Relaxed crystal structures

AgPbO2 (C2/m), relaxed in r2SCAN:
{"group": "C2/m", "cell": {"a": 12.88, "b": 3.482, "c": 6.434, "beta": 98.27}, "sites": [["Ag", "4i", 0.2501, 0, 0.694], ["Pb", "2a", 0, 0, 0], ["Pb", "2d", 0, 0.5, 0.5], ["O", "4i", 0.0876, 0, 0.668], ["O", "4i", 0.4119, 0, 0.7576]]}

PbHgO2 (R-3m), relaxed in r2SCAN:
{"group": "R-3m", "cell": {"a": 3.837, "c": 19.475}, "sites": [["Hg", "3a", 0, 0, 0], ["Pb", "3b", 0, 0, 0.5], ["O", "6c", 0, 0, 0.1011]]}

BiCuO2 (P21/m), relaxed in PBEsol:
{"group": "P2_1/m", "cell": {"a": 6.027, "b": 3.585, "c": 6.59, "beta": 116.94}, "sites": [["Cu", "2e", 0.4687, 0.25, 0.8374], ["Bi", "2e", 0.0811, 0.25, 0.2709], ["O", "2e", 0.1308, 0.25, 0.695], ["O", "2e", 0.7982, 0.25, 0.9163]]}

BiCuO2 (C2/m), relaxed in PBEsol:
{"group": "C2/m", "cell": {"a": 11.373, "b": 3.608, "c": 6.664, "beta": 99.76}, "sites": [["Cu", "2a", 0, 0, 0], ["Cu", "2d", 0, 0.5, 0.5], ["Bi", "4i", 0.2397, 0, 0.7397], ["O", "4i", 0.1554, 0, 0.1136], ["O", "4i", 0.342, 0, 0.489]]}

BiAuO2 (C2/m), relaxed in r2SCAN:
{"group": "C2/m", "cell": {"a": 12.12, "b": 3.595, "c": 6.75, "beta": 99.32}, "sites": [["Au", "2a", 0, 0, 0], ["Au", "2d", 0, 0.5, 0.5], ["Bi", "4i", 0.2386, 0, 0.7374], ["O", "4i", 0.1638, 0, 0.1233], ["O", "4i", 0.3345, 0, 0.4928]]}

BiCuO2 (P2/c), relaxed in PBEsol:
{"group": "P2/c", "cell": {"a": 6.16, "b": 3.888, "c": 6.202, "beta": 108.63}, "sites": [["Bi", "2e", 0, 0.2665, 0.25], ["Cu", "2f", 0.5, 0.3445, 0.75], ["O", "4g", 0.1929, 0.334, 0.6421]]}

BiAuO2 (C2/m), relaxed in r2SCAN:
{"group": "C2/m", "cell": {"a": 19.636, "b": 3.659, "c": 6.581, "beta": 116.05}, "sites": [["Bi", "2a", 0, 0, 0], ["Bi", "4i", 0.6742, 0, 0.0846], ["Au", "2d", 0, 0.5, 0.5], ["Au", "4i", 0.1495, 0, 0.5585], ["O", "4i", 0.1281, 0, 0.2329], ["O", "4i", 0.4538, 0, 0.151], ["O", "4i", 0.1799, 0, 0.892]]}

KBiO2 (C2/c), relaxed in PBEsol:
{"group": "C2/c", "cell": {"a": 7.779, "b": 7.875, "c": 5.977, "beta": 124.95}, "sites": [["K", "4e", 0, 0.6302, 0.25], ["Bi", "4e", 0, 0.1054, 0.25], ["O", "8f", 0.1929, 0.0673, 0.7227]]}
